Relaxed surfaces of ReW2Si6 (Immm)

Miller indices refer to the conventional cell with roughly a = 9.6 Å, b = 3.2 Å, c = 7.8 Å. A slab's termination, or an adsorbate's site, needn't be the most stable one. Unless it was free, the lattice is the bulk crystal's, which may come from another functional.

A (310) slab (4 Re, 24 Si and 8 W atoms), relaxed in RPBE:
36
Lattice="7.8882 0 0 -3.9441 6.8502 0 0 0 21.5953" pbc="T T F"
Si 1.259 0.046 7.289
Si 6.629 0.046 7.289
Si 2.657 2.291 7.278
Si 5.231 2.291 7.278
Si -1.26 4.541 7.339
Si 1.26 4.541 7.339
W 3.944 4.589 7.481
W 0 6.83 7.496
Re 0 2.312 7.601
Si -2.627 4.573 9.63
Si 2.627 4.573 9.63
Si -1.319 6.844 9.622
Si 1.319 6.844 9.622
Si -1.318 2.29 9.653
Si 1.318 2.29 9.653
W 3.944 2.298 9.656
Re 0 4.573 9.739
W 3.944 6.839 9.686
W 0 2.266 11.939
Si 2.626 2.274 11.943
Si 5.262 2.274 11.943
W 3.944 4.575 11.909
Re 0 6.841 11.856
Si -1.319 4.571 11.973
Si 1.319 4.571 11.973
Si -2.627 6.842 11.965
Si 2.627 6.842 11.965
Re 3.944 2.253 13.995
W 0 4.585 14.1
W 3.944 6.825 14.114
Si 2.684 0.024 14.256
Si 5.204 0.024 14.256
Si -1.287 2.274 14.318
Si 1.287 2.274 14.318
Si 2.685 4.518 14.306
Si 5.203 4.518 14.306

A (310) slab with C added as an adsorbate (1 C, 4 Re, 24 Si and 8 W atoms), relaxed in RPBE with the first 18 atoms held:
37
Lattice="7.8882 0 0 -3.9441 6.8502 0 0 0 21.5953" pbc="T T F"
Si 1.259 0.046 6.039
Si 6.629 0.046 6.039
Si 2.657 2.291 6.028
Si 5.231 2.291 6.028
Si -1.26 4.541 6.089
Si 1.26 4.541 6.089
W 3.944 4.589 6.231
W 0 6.83 6.246
Re 0 2.312 6.351
Si -1.318 2.29 8.403
Si 1.318 2.29 8.403
W 3.944 2.298 8.406
Si -2.627 4.573 8.38
Si 2.627 4.573 8.38
Si -1.319 6.844 8.372
Si 1.319 6.844 8.372
W 3.944 6.839 8.436
Re 0 4.573 8.489
Re 0.002 6.842 10.629
Si 1.325 0.001 10.718
W -0.001 2.272 10.672
Si 2.618 2.293 10.676
Si 5.269 2.264 10.674
Si -1.324 4.563 10.72
Si 1.319 4.576 10.731
W 3.941 4.579 10.656
Si 2.63 6.84 10.723
Re 3.947 2.264 12.726
W -0.082 4.593 12.883
W -3.858 6.815 12.896
Si 5.252 0.029 13.025
Si -1.271 2.225 13.042
Si 1.273 2.327 13.031
Si 5.141 4.295 13.045
Si 2.744 0.253 13.056
Si 2.632 4.517 13.059
C -1.971 5.697 13.852

A (310) slab with O added as an adsorbate (1 O, 4 Re, 24 Si and 8 W atoms), relaxed in RPBE with the first 18 atoms held:
37
Lattice="7.8882 0 0 -3.9441 6.8502 0 0 0 21.5953" pbc="T T F"
Si 1.259 0.046 6.039
Si 6.629 0.046 6.039
Si 2.657 2.291 6.028
Si 5.231 2.291 6.028
Si -1.26 4.541 6.089
Si 1.26 4.541 6.089
W 3.944 4.589 6.231
W 0 6.83 6.246
Re 0 2.312 6.351
Si -1.318 2.29 8.403
Si 1.318 2.29 8.403
W 3.944 2.298 8.406
Si -2.627 4.573 8.38
Si 2.627 4.573 8.38
Si -1.319 6.844 8.372
Si 1.319 6.844 8.372
W 3.944 6.839 8.436
Re 0 4.573 8.489
W 0 2.291 10.635
Re 0 6.823 10.628
Si 1.319 0.014 10.717
Si 6.569 0.014 10.717
Si 2.625 2.281 10.672
Si 5.263 2.281 10.672
Si -1.317 4.578 10.726
Si 1.317 4.578 10.726
W 3.944 4.598 10.719
Re 3.944 2.195 12.721
W 0 0.045 12.874
W 0 4.515 12.888
Si 1.307 2.224 12.995
Si 6.581 2.224 12.995
Si -1.269 6.842 13.024
Si 1.269 6.842 13.024
Si 2.651 4.362 13.122
Si 5.237 4.362 13.122
O 3.944 5.203 14.169

A (310) slab with O added as an adsorbate (1 O, 4 Re, 24 Si and 8 W atoms), relaxed in RPBE with the first 18 atoms held:
37
Lattice="7.8882 0 0 -3.9441 6.8502 0 0 0 21.5953" pbc="T T F"
Si 1.259 0.046 6.039
Si 6.629 0.046 6.039
Si 2.657 2.291 6.028
Si 5.231 2.291 6.028
Si -1.26 4.541 6.089
Si 1.26 4.541 6.089
W 3.944 4.589 6.231
W 0 6.83 6.246
Re 0 2.312 6.351
Si -1.318 2.29 8.403
Si 1.318 2.29 8.403
W 3.944 2.298 8.406
Si -2.627 4.573 8.38
Si 2.627 4.573 8.38
Si -1.319 6.844 8.372
Si 1.319 6.844 8.372
W 3.944 6.839 8.436
Re 0 4.573 8.489
W 0 2.246 10.638
Si 2.624 2.275 10.67
Si 5.264 2.275 10.67
Si -1.321 4.551 10.727
Si 1.321 4.551 10.727
W 3.944 4.592 10.662
Si -2.623 6.836 10.72
Re 0 6.816 10.678
Si 2.623 6.836 10.72
Re 3.944 2.322 12.72
W 0 0.037 12.892
W 0 4.486 12.874
Si -1.309 2.319 12.999
Si 1.309 2.319 12.999
Si 2.677 4.549 13.042
Si 5.212 4.549 13.042
Si 2.642 0.187 13.11
Si 5.246 0.187 13.11
O 0 6.185 14.129

A (310) slab with O added as an adsorbate (1 O, 4 Re, 24 Si and 8 W atoms), relaxed in RPBE with the first 18 atoms held:
37
Lattice="7.8882 0 0 -3.9441 6.8502 0 0 0 21.5953" pbc="T T F"
Si 1.259 0.046 6.039
Si 6.629 0.046 6.039
Si 2.657 2.291 6.028
Si 5.231 2.291 6.028
Si -1.26 4.541 6.089
Si 1.26 4.541 6.089
W 3.944 4.589 6.231
W 0 6.83 6.246
Re 0 2.312 6.351
Si -1.318 2.29 8.403
Si 1.318 2.29 8.403
W 3.944 2.298 8.406
Si -2.627 4.573 8.38
Si 2.627 4.573 8.38
Si -1.319 6.844 8.372
Si 1.319 6.844 8.372
W 3.944 6.839 8.436
Re 0 4.573 8.489
W 0 2.249 10.697
Si 2.623 2.273 10.677
Si 5.266 2.273 10.677
Si -1.32 4.572 10.71
Si 1.32 4.572 10.71
W 3.944 4.592 10.669
Si -2.645 6.842 10.716
Re 0 6.841 10.654
Si 2.645 6.842 10.716
Re 3.944 2.259 12.732
W 0 4.579 12.831
Si 2.706 0.023 13.007
Si 5.182 0.023 13.007
Si -1.301 2.321 13.035
Si 1.301 2.321 13.035
Si 2.673 4.471 13.021
Si 5.215 4.471 13.021
W 3.944 6.835 13.354
O 3.944 6.801 15.086
